Relaxed point defects in BaHfN2 (P4/nmm)

Each is one defect in a periodic cell, named by the atoms that it adds and removes. Nearby atoms may have rearranged, and its site needn't be the most stable one. Unless it was free, the lattice is the bulk crystal's, which may come from another functional.

One N vacancy (Ba16Hf16N31), relaxed in PBEsol:
63
Lattice="-8.2122 -8.2122 0 8.2122 -8.2122 0 0 8.2122 8.3071" pbc="T T T"
Ba -1.118 -13.254 1.222
Ba -5.041 -9.33 1.222
Ba -5.041 -5.041 1.222
Ba -1.118 -1.118 1.222
Ba -1.012 -9.224 1.26
Ba 3.065 -9.224 1.26
Ba -1.012 -5.147 1.26
Ba 3.065 -5.147 1.26
N -3.08 -11.292 1.476
N 1.027 -11.308 1.469
N -3.096 -7.186 1.469
N 1.027 -7.186 1.473
N 5.149 -7.186 1.469
N -3.08 -3.08 1.476
N 1.027 -3.063 1.469
Hf 1.027 -11.3 3.449
Hf -3.088 -7.186 3.449
Hf 1.027 -7.186 3.449
Hf 5.141 -7.186 3.449
Hf 1.027 -3.071 3.449
Hf -3.08 -3.08 3.463
Hf 5.133 -3.08 3.463
Hf 1.027 1.027 3.588
N 1.027 -9.243 4.139
N -1.03 -7.186 4.139
N 3.083 -7.186 4.139
N 1.027 -5.129 4.139
N -3.081 -5.132 4.16
N 5.134 -5.132 4.16
N -5.132 -3.081 4.16
N -1.027 -3.079 4.16
N 3.08 -3.079 4.16
N 7.185 -3.081 4.16
N -3.079 -1.027 4.16
N 1.027 -1.015 4.173
N 5.132 -1.027 4.16
N -1.015 1.027 4.173
N 3.068 1.027 4.173
N 1.027 3.068 4.173
Hf -1.021 -9.233 4.855
Hf -5.128 -5.128 4.87
Hf -1.021 -5.138 4.855
Hf 3.074 -5.138 4.855
Hf -5.138 -1.021 4.855
Hf -1.031 -1.031 4.87
Hf 3.084 -1.031 4.87
Hf -1.031 3.084 4.87
N -1.003 -5.156 6.839
N 3.056 -5.156 6.839
N -5.156 -1.003 6.839
N -1.038 -1.038 6.848
N 3.091 -1.038 6.848
N 7.209 -1.003 6.839
N -1.038 3.091 6.848
N 3.091 3.091 6.848
Ba -3.08 -3.08 7.019
Ba 1.027 -3.075 7.048
Ba 5.133 -3.08 7.019
Ba -3.075 1.027 7.048
Ba 5.128 1.027 7.048
Ba 1.027 5.128 7.048
Ba 1.027 -7.186 7.054
Ba 1.027 1.027 7.083
